Relaxed structures: Cmcm NaAlF4(010) on F-43m GaP(100)

3 cells of NaAlF4(010) on 4 of GaP(100), with [001] along [001]; the film is strained by +4.2% and +0.5% in the plane and −1.4% along its normal. The learned potential PET-MAD placed the film on the substrate, for up to three pairs of terminations. DFT then relaxed up to 6 Å on each side of the interface, with the rest of the substrate held and the rest of the film rigid, and the same atoms of each slab alone.

The interface (18 Al, 72 F, 28 Ga, 18 Na and 28 P atoms), relaxed in r2SCAN+rVV10:
164
Lattice="3.8427 3.8427 0 -7.6854 7.6854 0 0 0 53.76" pbc="T T F"
Ga 1.922 1.923 7.422
Ga -1.921 5.766 7.422
P -1.916 3.591 7.552
P 1.925 4.096 7.552
P -5.759 7.434 7.552
P -1.918 7.939 7.552
Ga -3.838 3.842 8.999
Ga 0.003 3.841 9
Ga -7.681 7.685 8.999
Ga -3.84 7.684 9
P 0.007 1.92 10.384
P -3.836 5.762 10.384
P -0.002 5.763 10.383
P -3.845 9.605 10.383
Ga -1.92 1.922 11.731
Ga -5.763 5.765 11.731
Ga -1.917 5.763 11.739
Ga -5.759 9.606 11.739
P -1.921 3.843 13.092
P 1.921 3.843 13.092
P -5.764 7.685 13.092
P -1.921 7.685 13.092
Ga 0 0 14.451
Ga -3.843 3.843 14.451
Ga 0 3.843 14.451
Ga -3.843 7.685 14.451
P 0 1.921 15.809
P -3.843 5.764 15.809
P 0 5.764 15.809
P -3.843 9.607 15.809
Ga -1.921 1.921 17.168
Ga 1.921 1.921 17.168
Ga -5.764 5.764 17.168
Ga -1.921 5.764 17.168
P -1.921 3.843 18.526
P 1.921 3.843 18.526
P -5.764 7.685 18.526
P -1.921 7.685 18.526
Ga 0.006 3.82 19.881
Ga -3.845 7.705 19.888
Ga -0.002 7.683 19.871
Ga -3.843 11.523 19.904
P -3.86 5.768 21.206
P 0.007 5.751 21.202
P 0.021 1.916 21.272
P -3.85 9.608 21.282
Ga -1.93 5.754 22.531
Ga -5.744 5.768 22.619
Ga 1.908 5.777 22.588
Ga -5.757 9.597 22.688
P -1.66 7.633 23.949
P -2.207 3.866 23.977
P 2.12 3.893 24.064
P -5.937 7.645 24.098
Ga -0.059 3.95 24.434
Ga -3.77 7.59 24.633
Na -0.27 7.536 26.466
F -0.191 5.123 26.687
F -3.14 7.978 26.731
Na -2.973 10.378 26.692
F 0.475 1.074 26.915
Na 2.118 4.905 26.883
F -4.572 5.94 26.863
F 2.499 2.647 27.005
F -1.975 3.311 27.058
F -2.305 5.764 27.991
Al 1.46 1.825 28.146
Al -1.071 4.4 28.089
Al -3.719 6.923 28.078
F 0.292 3.221 28.313
F -5.118 8.058 28.278
F -0.089 5.492 29.235
F -2.715 7.949 29.268
F 0.404 0.908 29.374
F 2.452 2.693 29.433
F -4.523 5.9 29.361
F -2.018 3.594 29.456
F 2.057 5.021 30.491
F -2.977 10.187 30.499
Al 3.37 3.748 30.611
Al 0.817 6.338 30.599
F -0.502 7.568 30.56
Al -1.747 8.868 30.597
F 0.421 0.801 31.861
F 2.478 2.86 31.861
F -2.141 3.363 31.861
F -0.084 5.421 31.861
F -4.703 5.925 31.861
F -2.646 7.983 31.861
Na 0.17 3.112 32.184
Na -2.392 5.673 32.184
Na -4.954 8.235 32.184
Na 3.371 3.751 33.827
Na 0.809 6.313 33.827
Na -1.753 8.875 33.827
F -0.725 2.218 34.148
F 1.062 4.002 34.149
F -3.286 4.78 34.148
F -1.5 6.564 34.149
F -5.848 7.342 34.148
F -4.061 9.126 34.149
Al 0.169 3.11 35.405
Al -2.393 5.671 35.405
Al -4.955 8.233 35.405
F 1.448 1.828 35.49
F -1.113 4.39 35.49
F -3.675 6.952 35.49
F -0.79 2.149 36.645
F 1.129 4.072 36.645
F -3.352 4.711 36.645
F -1.433 6.634 36.645
F -5.914 7.272 36.645
F -3.995 9.196 36.645
F 3.37 3.751 37.8
F 0.808 6.313 37.8
F -1.753 8.875 37.8
Al 2.09 5.033 37.885
Al -0.472 7.595 37.885
Al -3.034 10.156 37.885
F -0.86 2.082 39.142
F 1.197 4.141 39.142
F -3.422 4.644 39.142
F -1.365 6.702 39.142
F -5.984 7.206 39.142
F -3.927 9.264 39.142
Na 1.451 1.831 39.464
Na -1.111 4.392 39.464
Na -3.673 6.954 39.464
Na 2.09 5.032 41.108
Na -0.472 7.594 41.108
Na -3.034 10.156 41.108
F 0.556 0.938 41.429
F 2.343 2.721 41.43
F -2.005 3.499 41.429
F -0.219 5.283 41.43
F -4.567 6.061 41.429
F -2.78 7.845 41.43
Al 1.449 1.829 42.685
Al -1.112 4.391 42.685
Al -3.674 6.953 42.685
F 0.168 3.109 42.774
F -2.394 5.671 42.774
F -4.956 8.233 42.774
F 0.485 0.869 43.929
F 2.41 2.787 43.933
F -2.077 3.431 43.929
F -0.152 5.349 43.933
F -4.639 5.993 43.929
F -2.714 7.911 43.933
F 2.087 5.03 45.097
F -0.475 7.592 45.097
F -3.037 10.154 45.097
Al 3.371 3.752 45.217
Al 0.809 6.314 45.217
Al -1.753 8.876 45.217
F 0.45 0.832 46.405
F 2.451 2.834 46.409
Na 0.17 3.116 46.369
F -2.111 3.394 46.405
F -0.111 5.396 46.409
Na -2.392 5.677 46.369
F -4.673 5.955 46.405
F -2.672 7.957 46.409
Na -4.953 8.239 46.369

The strained slab of Cmcm NaAlF4(010) alone (18 Al, 72 F and 18 Na atoms), relaxed in r2SCAN+rVV10:
108
Lattice="3.8427 3.8427 0 -7.6854 7.6854 0 0 0 33.6" pbc="T T F"
F 0.539 0.898 7.037
F 2.381 2.739 7.039
F -2.023 3.46 7.037
F -0.181 5.3 7.039
F -4.585 6.022 7.037
F -2.743 7.863 7.039
Na 2.101 5.023 7.076
Na -0.461 7.585 7.076
Na -3.023 10.146 7.076
Al 1.459 1.817 8.228
Al -1.102 4.379 8.228
Al -3.664 6.94 8.228
F 0.176 3.096 8.347
F -2.386 5.657 8.348
F -4.947 8.219 8.347
F 0.497 0.854 9.512
F 2.418 2.776 9.515
F -2.065 3.416 9.513
F -0.144 5.337 9.515
F -4.627 5.977 9.512
F -2.706 7.899 9.515
F 2.097 5.016 10.672
F -0.464 7.578 10.672
F -3.026 10.14 10.672
Al 3.38 3.737 10.759
Al 0.818 6.298 10.759
Al -1.744 8.86 10.759
F 0.43 0.786 12.016
F 2.487 2.844 12.015
F -2.132 3.348 12.016
F -0.075 5.406 12.015
F -4.694 5.91 12.016
F -2.637 7.968 12.015
Na 0.179 3.096 12.338
Na -2.382 5.658 12.338
Na -4.944 8.22 12.338
Na 3.38 3.736 13.982
Na 0.818 6.298 13.982
Na -1.744 8.86 13.982
F -0.716 2.203 14.303
F 1.071 3.987 14.303
F -3.277 4.765 14.303
F -1.49 6.549 14.303
F -5.839 7.327 14.303
F -4.052 9.11 14.303
F 1.458 1.813 15.645
Al 0.178 3.095 15.56
F -1.104 4.375 15.645
Al -2.384 5.656 15.56
F -3.666 6.936 15.645
Al -4.946 8.218 15.56
F -0.781 2.134 16.8
F 1.138 4.057 16.799
F -3.343 4.695 16.8
F -1.424 6.619 16.799
F -5.904 7.257 16.8
F -3.986 9.181 16.799
F 3.379 3.736 17.955
Al 2.099 5.018 18.039
F 0.818 6.298 17.955
Al -0.463 7.58 18.039
F -1.744 8.86 17.955
Al -3.025 10.141 18.039
F -0.851 2.067 19.297
F 1.206 4.125 19.296
F -3.413 4.629 19.297
F -1.356 6.687 19.296
F -5.975 7.19 19.297
F -3.918 9.249 19.296
Na 1.46 1.815 19.619
Na -1.102 4.377 19.619
Na -3.663 6.939 19.619
Na 2.099 5.017 21.262
Na -0.463 7.579 21.262
Na -3.025 10.141 21.262
F 0.565 0.922 21.584
F 2.352 2.706 21.584
F -1.996 3.484 21.584
F -0.21 5.268 21.584
F -4.558 6.046 21.584
F -2.771 7.83 21.584
Al 1.458 1.814 22.84
Al -1.103 4.376 22.84
Al -3.665 6.938 22.84
F 0.177 3.094 22.929
F -2.385 5.656 22.929
F -4.947 8.218 22.929
F 0.494 0.854 24.084
F 2.419 2.772 24.087
F -2.068 3.416 24.084
F -0.143 5.334 24.087
F -4.63 5.978 24.084
F -2.705 7.896 24.087
F 2.096 5.015 25.252
F -0.466 7.577 25.252
F -3.028 10.139 25.252
Al 3.38 3.737 25.371
Al 0.818 6.299 25.371
Al -1.744 8.861 25.371
Na 0.179 3.1 26.523
Na -2.382 5.662 26.523
Na -4.944 8.224 26.523
F 0.459 0.817 26.559
F 2.46 2.819 26.563
F -2.102 3.378 26.559
F -0.102 5.38 26.563
F -4.664 5.94 26.559
F -2.663 7.942 26.563

The interface (18 Al, 72 F, 28 Ga, 18 Na and 28 P atoms), relaxed in r2SCAN+rVV10:
164
Lattice="3.8427 3.8427 0 -7.6854 7.6854 0 0 0 56" pbc="T T F"
P -1.919 3.831 7.013
P -5.761 7.674 7.013
Ga -3.376 3.841 8.706
Ga -0.467 3.842 8.71
Ga -7.219 7.684 8.706
Ga -4.31 7.685 8.71
P 0.002 1.92 9.988
P -3.841 5.763 9.988
P 0 5.765 9.988
P -3.843 9.608 9.988
Ga 1.923 1.947 11.368
Ga 1.922 5.737 11.366
Ga -1.92 5.79 11.368
Ga -1.92 9.58 11.366
P -1.922 3.842 12.71
P 1.921 3.842 12.737
P -5.765 7.684 12.71
P -1.922 7.685 12.737
Ga 0 0 14.077
Ga -3.843 3.843 14.077
Ga 0 3.843 14.077
Ga -3.843 7.685 14.077
P 0 1.921 15.435
P -3.843 5.764 15.435
P 0 5.764 15.435
P -3.843 9.607 15.435
Ga -1.921 1.921 16.794
Ga 1.921 1.921 16.794
Ga -5.764 5.764 16.794
Ga -1.921 5.764 16.794
P -1.921 3.843 18.152
P 1.921 3.843 18.152
P -5.764 7.685 18.152
P -1.921 7.685 18.152
Ga 0 0 19.511
Ga -3.843 3.843 19.511
Ga 0 3.843 19.511
Ga -3.843 7.685 19.511
P -0.033 1.923 20.88
P -3.87 5.761 20.883
P 0.016 5.764 20.865
P -3.822 9.607 20.859
Ga -1.913 5.758 22.188
Ga -5.755 9.607 22.17
Ga 1.89 5.772 22.29
Ga -1.95 9.604 22.287
P 1.96 3.785 23.599
P -1.883 3.902 23.633
P -1.89 7.622 23.613
P -5.726 7.747 23.599
Ga 0.041 0.443 24.884
Ga 0.061 3.375 24.903
Ga -3.814 4.289 24.91
Ga -3.809 7.265 24.913
P -4.54 5.776 26.401
P -0.521 1.901 26.465
F 0.759 2.846 29.436
F 2.616 4.649 29.42
F -1.764 5.371 29.416
F 0.042 7.229 29.403
F -4.351 7.979 29.394
Na -6.626 8.253 29.399
F -2.515 9.809 29.427
Na -1.529 3.091 29.471
Na -4.049 5.684 29.502
Al 1.693 3.75 30.624
Al -0.867 6.312 30.604
Al -3.435 8.877 30.606
F 0.433 5.053 30.742
F -2.163 7.581 30.703
F -4.724 10.145 30.743
F 0.727 2.803 31.905
F 2.663 4.712 31.894
F -1.829 5.354 31.891
F 0.083 7.295 31.883
F -4.396 7.894 31.878
F -2.472 9.819 31.899
F -1.518 3.106 33.048
F -6.63 8.236 33.048
Al -0.229 1.83 33.142
Al -2.792 4.393 33.141
F -4.069 5.675 33.057
Al -5.354 6.951 33.14
F 0.663 2.721 34.396
F 2.72 4.779 34.395
F -1.899 5.283 34.396
F 0.158 7.341 34.395
F -4.461 7.845 34.396
F -2.404 9.903 34.395
Na 0.412 5.031 34.718
Na -2.149 7.593 34.718
Na -4.711 10.155 34.718
Na -0.23 1.829 36.361
Na -2.792 4.39 36.361
Na -5.353 6.952 36.361
F -0.482 4.138 36.683
F 1.304 5.922 36.683
F -3.044 6.7 36.683
F -1.257 8.484 36.683
F -5.606 9.262 36.683
F -3.819 11.046 36.683
Al 0.411 5.03 37.94
Al -2.151 7.592 37.94
Al -4.713 10.153 37.94
F 1.691 3.748 38.025
F -0.871 6.31 38.025
F -3.433 8.871 38.025
F -0.548 4.069 39.18
F 1.371 5.992 39.179
F -3.11 6.63 39.18
F -1.191 8.554 39.179
F -5.671 9.192 39.18
F -3.753 11.116 39.179
F -0.23 1.829 40.335
F -2.792 4.39 40.335
F -5.354 6.952 40.335
Al -1.511 3.11 40.419
Al -4.073 5.672 40.419
Al -6.635 8.234 40.419
F -0.618 4.002 41.677
F 1.439 6.06 41.676
F -3.18 6.564 41.677
F -1.123 8.622 41.676
F -5.742 9.126 41.677
F -3.685 11.184 41.676
Na 1.693 3.751 41.999
Na -0.869 6.312 41.999
Na -3.43 8.874 41.999
Na -1.511 3.109 43.642
Na -4.072 5.671 43.642
Na -6.634 8.233 43.642
F 0.798 2.857 43.964
F 2.585 4.641 43.964
F -1.763 5.419 43.964
F 0.023 7.203 43.964
F -4.325 7.981 43.964
F -2.538 9.765 43.964
Al 1.692 3.749 45.22
Al -0.87 6.311 45.22
Al -3.432 8.873 45.22
F 0.41 5.029 45.309
F -2.152 7.591 45.309
F -4.714 10.153 45.309
F 0.727 2.789 46.464
F 2.652 4.707 46.467
F -1.835 5.351 46.464
F 0.09 7.269 46.467
F -4.397 7.913 46.464
F -2.472 9.831 46.467
F -1.514 3.107 47.632
F -4.075 5.669 47.632
F -6.637 8.231 47.632
Al -0.23 1.829 47.751
Al -2.791 4.391 47.751
Al -5.353 6.953 47.751
F 0.693 2.752 48.939
F 2.693 4.754 48.943
Na 0.412 5.035 48.903
F -1.869 5.314 48.939
F 0.131 7.315 48.943
Na -2.15 7.597 48.903
F -4.431 7.875 48.939
F -2.43 9.877 48.943
Na -4.711 10.159 48.903
